Relaxed surfaces of NaYPt6Ag2B2 (P6/mmm)

Miller indices refer to the conventional cell with roughly a = 5.5 Å, c = 7.6 Å. A slab's termination, or an adsorbate's site, needn't be the most stable one. Unless it was free, the lattice is the bulk crystal's, which may come from another functional.

A (0001) slab (4 Ag, 4 B, 2 Na, 12 Pt and 2 Y atoms), relaxed in r2SCAN with the first 9 atoms held:
24
Lattice="5.4842 0 0 -2.7421 4.7495 0 0 0 28.2521" pbc="T T F"
Na 0 0 12.955
Ag 2.742 1.583 12.955
Ag 0 3.166 12.955
Pt 2.742 0 15.297
Pt -1.371 2.375 15.297
Pt 1.371 2.375 15.297
Y 0 0 16.778
B 2.742 1.583 16.778
B 0 3.166 16.778
Pt 2.742 0 7.641
Pt -1.371 2.375 7.641
Pt 1.371 2.375 7.641
Y 0 0 9.044
B 2.742 1.583 9.105
B 0 3.166 9.105
Pt 2.742 0 10.629
Pt -1.371 2.375 10.629
Pt 1.371 2.375 10.629
Pt 2.742 0 18.269
Pt -1.371 2.375 18.269
Pt 1.371 2.375 18.269
Na 0 0 20.251
Ag 2.742 1.583 20.621
Ag 0 3.166 20.621

A (0001) slab (8 Ag, 8 B, 4 Na, 24 Pt and 4 Y atoms), relaxed in r2SCAN:
48
Lattice="5.4842 0 0 0 9.4989 0 0 0 30.5948" pbc="T T F"
Ag 0 6.515 7.7
Ag 2.742 7.527 7.693
Na 0 0.148 8.154
Pt 2.742 0.014 9.95
Pt 1.362 2.352 9.977
Pt 4.122 2.352 9.977
Pt 0 4.732 9.981
Pt 1.358 7.151 10.035
Pt 4.127 7.151 10.035
B 2.742 1.576 11.427
B 0 3.156 11.44
Y 2.742 4.724 11.36
B 0 6.282 11.482
B 2.742 7.957 11.477
Y 0 0.05 11.59
Pt 1.375 7.116 12.934
Pt 4.109 7.116 12.934
Pt 2.742 0.017 12.974
Pt 1.38 2.397 12.976
Pt 4.104 2.397 12.976
Pt 0 4.742 12.976
Na 2.742 4.76 15.149
Ag 2.742 1.612 15.314
Ag 0 3.151 15.317
Ag 0 6.361 15.281
Ag 2.742 7.9 15.278
Na 0 0.011 15.445
Pt 0 4.766 17.621
Pt 1.362 7.146 17.619
Pt 4.122 7.146 17.619
Pt 2.742 9.492 17.619
Pt 1.367 2.367 17.661
Pt 4.118 2.367 17.661
Y 2.742 4.8 19.005
B 2.742 1.533 19.113
B 0 3.207 19.118
B 0 6.326 19.168
B 2.742 7.906 19.155
Y 0 9.473 19.235
Pt 1.384 2.402 20.56
Pt 4.1 2.402 20.56
Pt 0 4.763 20.644
Pt 1.38 7.102 20.618
Pt 4.104 7.102 20.618
Pt 2.742 9.481 20.614
Na 2.742 4.897 22.441
Ag 2.742 1.766 22.895
Ag 0 2.778 22.902

A (10-13) slab (10 Ag, 10 B, 5 Na, 30 Pt and 5 Y atoms), relaxed in r2SCAN with the first 24 atoms held:
60
Lattice="5.4842 0 0 2.7421 16.1709 0 0 0 27.4609" pbc="T T F"
Ag 2.742 5.011 11.575
B 2.742 12.399 11.95
Pt 5.484 8.909 12.142
Na 5.484 3.617 12.324
Pt 2.742 14.495 12.506
B 5.484 11.005 12.698
Ag 2.742 2.222 13.073
Pt 1.371 6.817 13.265
Pt 4.113 6.817 13.265
Y 2.742 9.61 13.447
Pt 4.113 12.402 13.629
Pt 6.855 12.402 13.629
Ag 5.484 0.827 13.821
B 5.484 8.215 14.196
Pt 2.742 4.724 14.388
Na 5.484 15.603 14.57
Pt 5.484 10.31 14.752
B 2.742 6.82 14.944
Ag 2.742 14.208 15.319
Pt 1.371 2.632 15.511
Pt 4.113 2.632 15.511
Y 5.484 5.425 15.693
Pt 4.113 8.218 15.875
Pt 6.855 8.218 15.875
Pt 2.742 1.266 7.819
B 2.742 3.223 8.349
Pt 4.114 15.155 8.742
Pt 6.854 15.155 8.742
Y 5.484 1.806 9.073
Pt 1.308 4.42 9.218
Pt 4.176 4.42 9.218
Ag 5.484 9.099 9.418
B 2.742 0.334 9.711
Pt 2.742 13.069 9.874
Na 2.742 7.893 10.328
Pt 2.742 2.475 10.403
B 2.742 15.155 10.399
Ag 5.484 6.422 10.7
Pt 4.102 10.978 11.021
Pt 6.866 10.978 11.021
Y 5.484 13.761 11.074
Pt 1.373 0.379 11.423
Pt 4.111 0.379 11.423
Ag 5.484 12.762 16.206
Pt 5.484 0.535 16.511
B 2.742 3.994 16.482
Na 2.742 11.385 16.606
Pt 2.742 6.104 16.993
B 5.484 2.634 17.234
Ag 5.484 10.001 17.587
Pt 4.173 14.752 17.686
Pt 6.795 14.752 17.686
Y 2.742 1.161 17.894
Pt 1.362 4.019 18.151
Pt 4.123 4.019 18.151
Ag 2.742 8.636 18.31
B 2.742 15.954 18.567
Na 5.484 6.993 18.733
Pt 5.484 1.724 19.128
Ag 2.742 5.93 19.707
